Relaxed structures: amorphous SiO2/HfO2 with an oxide layer of 75% Nd and 25% V

Each slab has the added oxide between SiO2 below and HfO2 above. Learned potentials melted, quenched and relaxed it. DFT then relaxed only its middle, for up to 12 steps.

A slab (Hf24Nd6O110Si24V2), relaxed in r2SCAN:
166
Lattice="10.5 0 0 0 10.5 0 0 0 30" pbc="T T F"
O 3.696 0.195 5.446
O 1.957 2.213 5.483
O 0.95 10.071 5.532
O 6.264 9.827 5.646
O 7.103 7.134 5.819
O 8.821 9.131 5.829
Si 2.177 0.62 5.906
O 6.562 4.452 5.914
O 9.173 5.46 5.91
O 1.336 4.87 6
O 0.394 7.495 6.161
Si 5.102 0.3 6.302
Si 2.313 3.588 6.35
O 3.919 3.954 6.258
Si 7.304 8.705 6.274
Si 10.387 9.056 6.317
O 5.554 1.892 6.422
Si 7.601 5.665 6.356
Si 0.138 5.901 6.51
Si 5.445 3.518 6.716
O 2.238 0.575 7.514
O 4.855 10.169 7.786
O 2.057 3.175 7.897
O 6.982 8.707 7.887
O 10.259 9.547 7.859
O 7.612 5.646 7.979
O 0.058 5.784 8.125
O 5.776 3.847 8.306
Si 1.889 1.726 8.582
O 4.657 7.613 8.691
Si 5.565 8.991 8.652
O 0.335 1.472 8.978
Si 6.919 4.729 9.11
O 2.466 6.16 9.23
Si 10.296 10.442 9.188
O 8.699 0.589 9.312
O 7.919 3.422 9.522
Si 0.882 5.892 9.502
Si 3.577 7.169 9.858
O 2.556 1.867 10.036
Si 8.137 1.898 10.12
O 6.1 9.307 10.17
O 0.365 7.198 10.279
O 6.702 5.624 10.387
O 0.488 4.671 10.504
O 2.851 8.482 10.518
O 10.485 9.65 10.547
O 8.358 7.791 10.601
O 4.385 0.404 10.677
O 6.691 1.439 10.689
Si 9.871 8.222 10.983
Si 5.883 0.114 11.122
O 4.332 6.446 11.087
Si 7.652 6.523 11.344
Si 3.27 1.33 11.386
O 9.058 2.04 11.444
O 8.849 5.578 11.918
Si 10.368 4.942 11.994
Si 2.926 9.056 12.051
O 2.464 0.1 12.153
O 3.839 2.39 12.415
Si 4.952 6.967 12.502
O 6.608 7.035 12.455
O 9.939 8.171 12.602
O 4.45 8.585 12.569
O 6.016 0.046 12.763
O 0.869 5.953 12.754
Si 9.25 2.438 12.976
O 10.293 3.671 12.963
O 2.009 8.281 13.125
Si 0.678 7.421 13.382
O 4.463 6.141 13.746
O 10.043 1.232 13.754
O 7.926 2.844 13.81
Nd 5.604 2.464 13.878
V 5.255 9.706 14.339
O 0.347 7.433 14.924
O 6.11 8.389 14.91
O 3.694 9.651 14.852
O 5.845 0.547 15.357
O 5.741 4.054 15.374
V 10.004 1.085 15.508
Nd 8.626 8.036 15.766
O 8.622 0.148 15.918
Nd 5.137 6.243 15.879
O 0.853 0.381 16.09
Nd 7.932 4.014 16.096
O 9.942 2.596 16.262
O 7.442 6.203 16.26
Nd 1.826 8.737 16.33
O 3.55 7.482 17.047
O 6.998 2.287 17.131
Hf 6.898 0.335 17.22
O 10.296 8.128 17.263
O 7.5 8.887 17.595
Nd 0.205 2.521 18.623
O 8.345 0.88 18.736
O 8.578 3.853 18.659
O 5.398 6.257 18.746
O 1.951 8.922 18.663
O 5.455 0.939 18.783
O 2.12 1.093 18.818
O 2.16 3.694 18.754
O 5.299 3.575 18.93
O 1.822 6.337 18.937
O 5.183 8.784 18.944
O 8.794 6.683 19.044
Hf 0.202 7.553 19.084
Hf 6.877 7.621 19.112
Hf 3.569 7.66 19.088
Hf 7.045 2.579 19.239
Hf 3.633 2.467 19.325
O 10.36 9.211 20.253
Hf 1.855 10.318 20.304
O 0.054 3.979 20.381
Hf 1.839 4.991 20.421
Hf 8.846 5.125 20.405
O 7.216 9.195 20.414
Hf 8.799 0.008 20.497
Hf 5.315 5.041 20.454
Hf 5.298 10.192 20.456
O 7.107 3.987 20.732
O 3.503 9.15 20.698
O 0.099 1.193 20.801
O 3.602 3.84 20.814
O 3.645 6.412 20.817
O 3.591 1.125 20.871
O 6.997 1.267 20.915
O 0.111 6.407 20.91
O 6.945 6.495 20.885
O 1.806 0.043 22.548
O 5.311 0.043 22.548
O 8.809 0.042 22.549
O 1.814 5.294 22.548
O 5.316 5.293 22.545
O 8.811 5.292 22.547
O 1.815 2.57 22.748
O 5.317 2.571 22.745
O 8.814 2.571 22.746
O 1.814 7.822 22.742
O 5.312 7.821 22.74
O 8.814 7.82 22.743
Hf 0.063 1.459 23.034
Hf 3.566 1.46 23.033
Hf 7.064 1.458 23.034
Hf 0.064 6.71 23.03
Hf 3.563 6.709 23.028
Hf 7.063 6.709 23.027
Hf 1.815 4.045 24.135
Hf 5.317 4.048 24.133
Hf 8.814 4.045 24.134
Hf 1.812 9.296 24.133
Hf 5.312 9.293 24.132
Hf 8.812 9.295 24.133
O 0.061 0.09 24.507
O 3.56 0.091 24.505
O 7.062 0.091 24.509
O 0.065 5.34 24.503
O 3.566 5.341 24.502
O 7.064 5.344 24.506
O 0.063 2.898 24.562
O 3.567 2.901 24.559
O 7.065 2.902 24.559
O 0.063 8.149 24.555
O 3.563 8.149 24.556
O 7.061 8.15 24.552

A slab (Hf24Nd6O110Si24V2), relaxed in r2SCAN:
166
Lattice="10.5 0 0 0 10.5 0 0 0 30" pbc="T T F"
O 6.327 1.685 5.548
O 8.274 3.358 5.466
O 5.627 4.313 5.782
O 10.084 5.055 5.875
O 4.597 10.316 5.908
O 1.891 0.118 6.006
Si 6.782 3.162 6.038
O 0.167 2.249 6.181
Si 9.652 3.538 6.322
O 1.067 7.062 6.328
O 9.02 7.674 6.348
O 9.786 10.264 6.307
O 7.184 9.766 6.41
Si 5.993 0.391 6.476
O 3.271 8.268 6.547
O 3.303 5.57 6.623
Si 3.222 9.884 6.628
Si 0.534 0.724 6.71
Si 10.114 6.482 6.686
Si 8.67 9.215 6.838
Si 4.653 4.762 7.047
Si 2.508 6.942 7.04
O 6.888 3.154 7.666
O 4.352 3.371 7.884
O 9.363 3.619 7.905
O 5.704 0.952 7.999
O 5.41 5.811 8.013
O 3.261 10.345 8.18
O 0.81 0.624 8.339
O 9.987 6.098 8.278
Si 5.638 2.513 8.472
O 8.748 9.251 8.46
O 2.224 7.022 8.632
Si 9.175 4.836 8.944
O 6.569 7.898 8.958
Si 2.168 0.381 9.229
O 7.698 5.417 9.208
Si 6.348 6.304 9.213
Si 7.667 8.908 9.634
O 3.165 1.665 9.679
O 5.985 2.891 10.045
Si 1.74 7.11 10.189
O 6.959 10.238 10.191
O 0.507 8.123 10.276
O 9.61 4.329 10.41
O 1.416 3.247 10.464
O 5.62 5.678 10.557
O 1.758 10.35 10.675
O 8.438 8.039 10.776
Si 2.834 2.661 10.89
O 1.291 5.737 10.902
Si 5.477 4.142 11.035
O 3.047 7.603 11.046
O 9.644 10.287 11.112
O 3.911 3.815 11.239
Si 0.516 4.363 11.238
Si 9.869 8.677 11.324
Nd 8.016 1.103 11.435
O 5.329 8.487 12.091
Si 2.002 0.26 12.23
O 2.715 1.778 12.277
Si 3.722 8.257 12.336
O 6.357 3.961 12.392
O 0.33 3.893 12.737
O 3.119 9.705 12.684
O 10.213 8.292 12.83
O 7.769 9.757 13.04
O 0.772 0.512 13.213
V 6.384 8.892 13.438
O 6.884 1.877 13.744
O 3.645 7.387 13.726
Si 6.444 3.459 13.936
Nd 1.254 2.579 14.348
O 6.68 7.556 14.375
O 5.603 10.11 14.449
Nd 9.851 9.623 14.635
O 5 3.685 14.663
O 7.429 4.323 14.883
Si 6.621 0.779 15.014
O 1.615 6.507 15.129
Si 2.702 7.676 15.071
O 2.149 9.177 15.103
O 7.976 0.274 15.636
O 10.412 4.033 15.655
Nd 5.441 6.037 15.747
O 0.419 1.016 15.803
O 2.844 3.952 15.815
O 3.202 1.388 15.963
O 5.828 1.68 16.099
V 4.15 2.775 16.147
O 3.719 7.448 16.334
Hf 8.745 4.918 16.389
Hf 1.31 5.169 16.585
Hf 1.668 10.328 16.704
O 0.105 9.012 16.791
O 7.39 6.366 16.869
O 10.047 6.234 17.018
O 4.761 3.296 17.64
Nd 7.104 1.993 18.117
O 8.702 3.787 18.05
O 5.145 6.227 18.103
O 1.829 6.401 18.142
O 1.253 3.824 18.222
O 1.666 1.006 18.373
O 9.062 0.951 18.381
Hf 0.129 7.726 18.402
O 5.274 8.778 18.404
O 2.045 8.962 18.373
O 8.658 8.491 18.523
Hf 3.563 7.466 18.626
Hf 6.898 7.479 18.63
Hf 0.119 2.127 18.823
O 6.913 0.498 19.727
Nd 5.098 4.529 19.768
O 7.227 5.95 19.804
O 10.304 5.968 19.767
Hf 8.828 10.029 19.926
O 3.706 0.664 19.992
Hf 8.729 4.702 20.03
Hf 1.719 4.845 19.958
Hf 1.946 10.231 20.036
O 3.345 6.058 20.051
Hf 5.229 9.957 20.067
O 0.087 0.733 20.336
O 7.121 3.294 20.273
O 0.068 8.711 20.257
O 10.427 3.4 20.427
O 3.181 3.468 20.43
O 3.506 8.627 20.428
O 6.947 8.571 20.464
O 1.715 4.533 22.085
O 5.216 4.537 22.087
O 8.707 4.537 22.087
O 1.714 9.781 22.081
O 5.215 9.785 22.082
O 8.706 9.786 22.082
O 1.718 2.006 22.276
O 5.219 2.008 22.282
O 8.717 2.01 22.28
O 1.717 7.255 22.278
O 5.217 7.258 22.282
O 8.716 7.258 22.28
Hf 3.468 3.122 22.567
Hf 6.967 3.126 22.571
Hf 10.468 3.121 22.568
Hf 3.469 8.371 22.565
Hf 6.967 8.375 22.568
Hf 10.468 8.37 22.564
Hf 1.718 0.534 23.663
Hf 5.218 0.535 23.667
Hf 8.716 0.536 23.666
Hf 1.717 5.785 23.668
Hf 5.218 5.786 23.672
Hf 8.716 5.787 23.671
O 3.467 4.491 24.041
O 6.965 4.493 24.049
O 10.466 4.491 24.039
O 3.466 9.74 24.036
O 6.965 9.742 24.044
O 10.465 9.74 24.033
O 3.467 1.681 24.094
O 6.968 1.683 24.094
O 10.469 1.682 24.093
O 3.467 6.933 24.095
O 6.968 6.934 24.096
O 10.468 6.933 24.094

A slab (Hf24Nd6O110Si24V2), relaxed in r2SCAN:
166
Lattice="10.5 0 0 0 10.5 0 0 0 30" pbc="T T F"
O 10.432 10.447 5.202
O 2.629 0.649 5.303
O 0.204 5.222 5.3
O 7.85 9.579 5.326
O 2.8 4.302 5.42
O 0.784 2.546 5.481
O 5.471 4.987 5.532
O 8.093 5.905 5.491
O 6.049 7.687 5.685
O 9.876 7.841 5.654
O 5.212 10.276 5.699
Si 1.084 0.961 5.784
Si 1.238 4.073 5.881
Si 9.383 9.387 5.895
O 4.524 2.376 6.016
Si 6.55 6.152 5.998
Si 9.622 6.257 6.001
Si 4.257 4.004 6.115
Si 6.425 9.243 6.083
Si 4.026 0.804 6.172
O 1.032 0.646 7.372
O 1.184 4.244 7.493
O 9.28 9.691 7.501
O 6.723 6.075 7.593
O 9.85 6.064 7.62
O 3.598 0.367 7.705
O 4.113 4.438 7.673
O 6.734 9.429 7.685
Si 8.024 10.09 8.449
Si 2.177 0.593 8.494
O 7.815 1.216 8.539
Si 0.467 5.274 8.513
O 5.628 2.714 8.819
O 1.256 6.681 9.028
Si 4.601 3.969 9.123
Si 6.922 5.852 9.15
O 1.958 9.573 9.163
O 1.984 1.837 9.449
Si 6.764 1.873 9.638
O 8.225 4.968 9.592
O 5.528 5.171 9.743
O 0.58 4.259 9.799
Si 1.921 8.031 9.824
O 6.965 7.267 9.888
O 8.266 9.524 9.938
O 3.304 3.85 10.119
Si 1.78 3.22 10.242
O 3.363 7.564 10.313
O 5.86 0.847 10.513
O 7.628 2.754 10.705
Si 7.655 8.37 10.898
Si 8.112 4.257 11.087
O 0.879 8.329 11.078
O 1.232 2.765 11.698
Nd 5.017 6.929 11.706
O 8.886 7.619 11.706
O 7.122 5.166 11.943
O 6.473 8.716 11.862
Si 5.48 0.859 12.099
O 9.466 4.197 12.064
Si 10.39 8.021 12.27
O 4.366 10.241 12.419
O 4.756 2.33 12.524
Si 0.167 3.287 12.807
O 6.85 0.915 12.913
O 4.113 5.046 13.136
O 0.282 6.775 13.21
O 3.262 7.915 13.252
O 10.093 9.317 13.258
O 9.764 2.207 13.663
V 4.936 3.641 13.681
Si 3.818 9.381 13.683
Nd 8.365 5.94 13.816
O 1.071 4.029 13.922
O 6.26 6.84 13.895
O 6.694 3.624 14.133
Hf 7.821 1.853 14.324
Nd 2.191 6.096 14.312
O 2.654 10.446 14.278
O 4.891 9.149 14.845
Si 9.615 9.383 14.802
O 8.24 10.278 15.012
O 4.338 3.38 15.193
O 9.355 7.935 15.42
O 9.79 5.158 15.602
Hf 5.69 7.44 15.601
O 0.168 10.371 15.594
O 6.359 1.175 15.75
V 1.905 10.245 15.816
Nd 0.117 3.061 16.016
O 8.398 2.766 16.084
O 3.949 6.554 16.141
O 2.204 8.627 16.119
O 7.313 6.165 16.309
Si 7.155 10.4 16.328
Nd 6.374 3.642 16.716
O 6.572 8.934 16.733
O 2.238 0.962 16.938
Hf 9.27 6.502 16.976
O 0.945 6.407 17.393
O 7.975 0.177 17.668
O 1.514 3.702 17.727
Hf 2.814 7.314 17.697
O 10.426 1.683 18.337
O 9.181 8.029 18.397
O 6.676 2.302 18.543
O 6.186 5.097 18.681
O 9.283 5.216 18.683
O 1.8 8.764 18.708
O 4.339 8.289 18.768
Hf 1.864 2.062 18.884
Hf 0.85 5.176 19.116
O 2.9 5.848 19.096
Nd 7.049 8.784 19.11
Hf 8.652 1.401 19.16
O 3.847 3.28 19.245
O 3.626 0.784 19.404
Hf 10.482 8.811 19.71
Hf 5.29 1.988 19.93
Hf 4.59 5.028 19.852
Hf 3.24 9.462 20.003
O 8.942 10.132 20.035
Hf 7.726 4.78 20.143
O 1.227 3.466 20.221
O 0.691 6.949 20.244
O 6.303 0.219 20.269
O 8.543 3.028 20.322
O 1.278 10.472 20.309
O 7.066 6.858 20.538
O 5.932 3.736 20.855
O 4.632 9.022 21.59
O 4.687 5.81 21.758
O 10.115 5.232 21.881
O 10.183 8.683 21.912
O 10.247 1.63 22.043
O 4.966 1.794 22.045
O 2.232 5.298 22.047
O 2.155 8.76 21.988
O 2.172 1.642 22.133
Hf 1.332 3.505 22.275
O 7.427 4.998 22.337
Hf 1.125 6.96 22.293
Hf 6.158 10.454 22.281
Hf 1.043 10.456 22.357
Hf 6.368 6.825 22.464
O 7.403 8.85 22.508
O 7.477 1.366 22.933
Hf 6.279 3.303 23.423
Hf 3.642 8.733 23.402
Hf 9.006 5.184 23.521
Hf 3.761 5.434 23.556
Hf 9.064 8.525 23.559
Hf 3.694 1.546 23.654
Hf 9.239 1.846 23.654
O 2.918 3.51 23.725
O 0.002 3.509 23.8
O 4.99 7.262 23.838
O 10.312 6.936 23.863
O 2.498 7.05 23.891
O 4.937 10.269 23.85
O 7.872 6.876 23.982
O 2.387 10.393 23.964
O 9.91 10.421 24.007
O 5.45 4.789 24.342
O 8.089 3.456 24.363
O 5.219 2.237 24.662

A slab (Hf24Nd6O110Si24V2), relaxed in r2SCAN:
166
Lattice="10.5 0 0 0 10.5 0 0 0 30" pbc="T T F"
O 8.019 7.15 5.405
O 6.321 9.27 5.511
O 5.318 6.712 5.657
O 4.869 4.063 5.798
O 8.17 0.663 5.86
O 5.598 1.404 6.032
Si 6.573 7.713 5.983
O 0.346 6.641 6.052
O 3.066 2.214 6.21
Si 6.651 0.181 6.297
O 2.818 5.676 6.304
O 0.367 1.914 6.449
Si 4.449 5.534 6.398
Si 9.285 6.987 6.444
Si 4.62 2.615 6.53
O 8.524 3.012 6.63
Si 9.27 1.555 6.726
O 1.88 10.378 6.776
Si 1.857 1.486 7.007
Si 1.638 6.504 7.054
O 9.398 8.479 7.096
O 8.886 5.684 7.326
O 2.342 7.92 7.374
O 6.735 7.722 7.603
Si 8.494 4.187 7.742
O 6.513 10.289 7.895
O 9.37 0.597 8.049
O 4.791 5.529 7.993
Si 1.972 9.331 8.009
O 4.869 2.918 8.132
O 7.057 4.287 8.443
Si 9.541 9.507 8.352
O 1.124 5.967 8.521
O 2.27 1.735 8.595
Si 6.81 8.898 8.713
O 9.59 3.572 8.77
Si 5.484 4.293 8.787
O 0.569 9.319 8.845
O 3.149 9.835 9.001
O 8.348 9.092 9.364
Si 2.947 0.775 9.786
O 5.901 8.508 9.947
O 4.487 1.228 10.05
Si 1.177 5.846 10.127
Si 10.004 3.468 10.332
O 5.026 4.367 10.351
O 0.893 4.313 10.545
O 10.464 6.772 10.693
O 10.014 1.96 10.764
O 2.528 6.449 10.837
O 6.966 2.23 10.884
O 2.076 0.592 11.118
Si 5.586 1.394 11.204
O 8.81 4.19 11.22
O 3.802 8.785 11.358
Si 5.427 8.912 11.443
Nd 10.386 10.471 11.513
O 5.956 10.423 11.736
Si 5.045 4 11.941
Si 2.849 7.618 11.937
Si 7.716 3.249 11.966
Si 10.421 7.337 12.22
O 4.899 2.406 12.28
O 6.573 4.435 12.415
O 1.346 8.229 12.354
O 9.17 8.301 12.414
O 5.998 7.93 12.579
O 3.899 4.645 12.852
O 8.19 2.514 13.275
O 10.314 6.117 13.277
O 3.607 7.162 13.277
Nd 7.639 6.659 13.519
O 0.124 0.609 13.572
O 4.451 9.776 14.036
O 2.622 2.637 14.172
Nd 2.247 0.508 14.271
Si 3.24 4.103 14.25
V 4.667 8.179 14.381
O 2.147 5.136 14.88
Nd 9.342 1.908 15.068
O 6.212 7.713 15.21
Hf 0.206 5.779 15.256
O 4.385 4.061 15.446
O 9.082 7.064 15.467
O 7.069 5.276 15.562
O 3.493 8.011 15.588
O 10.107 4.036 15.651
O 7.396 0.044 16.074
O 0.743 1.026 16.063
Hf 5.908 4.16 16.707
Hf 7.607 6.908 16.766
O 7.011 2.488 16.931
O 1.112 6.635 16.993
O 2.569 10.067 17.011
Nd 2.568 4.465 17.242
Si 1.596 0.816 17.407
V 6.868 0.794 17.41
Hf 2.732 8.001 17.429
O 3.923 6.385 17.64
O 2.155 2.259 17.887
O 6.506 5.623 18.131
O 8.979 5.929 18.128
O 7.467 8.358 18.134
O 5.422 0.318 18.225
O 4.589 3.808 18.227
O 0.717 0.392 18.715
O 8.099 0.503 18.693
O 4.056 8.498 18.922
O 1.211 4.79 19.079
Hf 0.181 6.459 19.051
O 1.553 8.007 19.184
Hf 5.073 6.727 19.343
O 9.228 3.203 19.607
Hf 8.037 4.883 19.724
Hf 7.859 9.152 19.876
Nd 1.109 2.691 20.033
O 6.671 3.14 20.049
O 9.688 8.362 19.981
Hf 4.699 9.959 20.049
Hf 4.674 3.788 20.243
Hf 0.866 9.583 20.183
Hf 8.098 1.775 20.309
O 3.736 5.628 20.31
O 6.057 8.352 20.338
O 3.25 2.613 20.566
O 2.796 10.408 20.622
O 6.527 0.362 20.698
O 6.391 5.65 20.667
O 9.632 5.708 20.651
O 9.79 0.544 20.756
O 1.131 4.27 22.318
O 4.627 4.271 22.32
O 8.136 4.274 22.32
O 1.127 9.521 22.312
O 4.636 9.522 22.314
O 8.131 9.523 22.313
O 1.135 1.549 22.501
O 8.133 1.549 22.506
O 4.63 1.55 22.506
O 1.132 6.795 22.511
O 4.631 6.798 22.508
O 8.13 6.798 22.509
Hf 2.881 0.432 22.792
Hf 6.381 0.432 22.794
Hf 9.883 0.43 22.793
Hf 2.881 5.678 22.803
Hf 6.38 5.682 22.8
Hf 9.881 5.679 22.803
Hf 1.134 3.014 23.899
Hf 4.63 3.014 23.901
Hf 8.134 3.015 23.899
Hf 1.131 8.265 23.897
Hf 4.632 8.266 23.897
Hf 8.131 8.269 23.898
O 2.881 1.862 24.326
O 6.381 1.868 24.322
O 9.885 1.865 24.319
O 2.877 4.305 24.276
O 6.382 4.308 24.271
O 9.886 4.307 24.277
O 2.884 7.115 24.329
O 6.38 7.118 24.326
O 9.88 7.117 24.326
O 2.879 9.556 24.26
O 6.383 9.561 24.269
O 9.88 9.559 24.268

A slab (Hf24Nd6O110Si24V2), relaxed in r2SCAN:
166
Lattice="10.5 0 0 0 10.5 0 0 0 30" pbc="T T F"
O 5.676 0.878 5.408
O 5.989 3.707 5.54
O 4.788 8.552 5.624
O 7.83 5.786 5.816
O 5.156 6.067 6.17
Si 5.198 10.013 6.227
Si 5.959 2.256 6.29
Si 6.423 5.077 6.316
O -0.001 6.681 6.263
O 2.629 6.923 6.302
Si 4.192 7.309 6.53
O 2.158 2.069 6.684
O 1.403 4.589 6.679
Si 8.938 6.659 6.67
O 8.448 8.192 6.663
O 8.978 0.225 6.898
O 7.445 2.252 6.913
O 3.774 10.405 6.896
Si 1.363 6.176 7.003
O 10.113 2.678 7.206
O 6.44 9.789 7.248
O 4.737 2.256 7.39
Si 1.163 3.161 7.366
Si 3.377 1.341 7.48
Si 8.837 1.728 7.511
Si 8.029 9.513 7.456
O 6.666 4.734 7.91
O 4.245 7.67 8.128
O 8.926 6.031 8.181
O 1.363 6.406 8.631
O 6.693 7.176 8.751
O 1.645 3.34 8.922
Si 7.486 5.762 8.864
O 2.813 1.052 8.977
O 8.643 1.626 9.118
O 8.263 9.516 9.066
Si 5.213 7.354 9.368
Si 8.064 0.353 9.965
Si 2.229 2.197 10.003
Si 1.381 6.16 10.203
O 6.482 0.487 10.303
O 4.73 6.159 10.308
O 5.148 8.67 10.338
O 7.618 5.386 10.431
O 3.563 2.869 10.744
O 0.018 5.599 10.834
O 2.307 7.481 10.796
O 2.472 5.13 10.893
O 1.351 1.401 11.063
Si 5.458 10.038 11.123
Si 3.45 6.355 11.286
O 7.929 7.878 11.298
O 4.064 0.329 11.383
O 8.763 10.484 11.394
Si 7.729 6.333 11.758
O 10.46 8.404 11.861
Si 8.955 8.946 11.995
Nd 1.825 9.865 12.106
V 4.146 2.005 12.166
Si 10.411 5.258 12.446
O 5.694 2.237 12.567
O 6.399 6.194 12.633
O 6.002 9.746 12.643
O 8.938 5.916 12.757
O 3.862 6.677 12.786
O 10.379 3.709 12.908
O 0.96 6.129 13.303
O 3.174 2.074 13.541
O 8.706 9.039 13.58
Si 5.24 6.591 13.654
O 3.49 9.637 13.751
Si 5.037 9.503 14.026
Hf 10.476 7.773 14.137
O 0.982 9.336 14.139
Nd 7.607 0.694 14.16
O 8.26 2.849 14.405
Si 9.809 3.219 14.385
O 5.489 7.981 14.45
O 4.97 5.45 14.735
O 0.093 1.85 14.86
O 5.51 0.126 15.077
O 10.179 4.527 15.342
O 8.91 7.074 15.407
Nd 3.049 1.116 15.73
Nd 2.521 5.124 15.741
O 8.84 0.236 15.949
O 0.928 6.898 15.913
Si 10.274 0.889 16.201
O 1.853 3.079 16.308
V 9.37 5.802 16.377
O 1.129 0.045 16.483
O 7.853 5.027 16.497
O 4.627 3.75 16.58
Hf 5.677 5.438 16.659
O 4.086 6.674 17.114
O 10.138 1.776 17.609
Nd 1.135 8.4 17.679
O 9.524 6.811 17.938
O 3.07 1.685 18.099
O 6.197 1.761 18.146
Nd 8.143 2.999 18.074
O 10.2 4.409 18.061
O 6.546 6.945 18.058
O 3.221 9.421 18.063
Hf 1.285 3.018 18.284
O 2.858 4.403 18.304
O 6.452 9.469 18.266
O 9.725 9.492 18.284
O 6.213 4.409 18.368
Hf 4.814 8.231 18.448
Hf 4.632 2.982 18.596
Hf 8.131 8.3 18.649
O 1.297 6.744 19.409
Hf 2.946 0.278 19.704
Hf 6.413 0.451 19.729
O 8.282 1.437 19.747
O 1.159 1.545 19.738
Hf 10.002 5.626 19.697
Hf 10.001 0.343 19.77
O 4.62 6.786 19.846
Hf 2.897 5.62 19.855
Hf 6.522 5.694 19.858
O 4.627 1.487 20.091
O 8.223 4.336 20.102
O 8.226 6.861 20.079
O 1.138 4.28 20.234
O 4.691 9.451 20.186
O 1.233 9.556 20.172
O 4.634 4.246 20.271
O 8.121 9.491 20.275
O 2.929 0.148 21.876
O 6.429 0.152 21.876
O 9.922 0.153 21.877
O 2.93 5.398 21.875
O 6.428 5.401 21.875
O 9.921 5.402 21.875
O 2.934 2.872 22.067
O 6.434 2.875 22.072
O 9.933 2.877 22.073
O 2.935 8.123 22.068
O 6.435 8.126 22.073
O 9.932 8.127 22.073
Hf 1.184 3.989 22.359
Hf 4.684 3.99 22.359
Hf 8.182 3.992 22.362
Hf 1.184 9.239 22.36
Hf 4.685 9.239 22.361
Hf 8.183 9.242 22.364
Hf 2.934 1.403 23.459
Hf 6.434 1.404 23.462
Hf 9.933 1.406 23.462
Hf 2.934 6.652 23.458
Hf 6.434 6.653 23.461
Hf 9.933 6.655 23.46
O 1.181 0.11 23.829
O 4.684 0.11 23.832
O 8.179 0.113 23.836
O 1.181 5.36 23.827
O 4.683 5.359 23.831
O 8.179 5.362 23.834
O 1.186 2.551 23.886
O 4.682 2.551 23.886
O 8.185 2.554 23.888
O 1.186 7.801 23.885
O 4.683 7.801 23.887
O 8.185 7.804 23.888
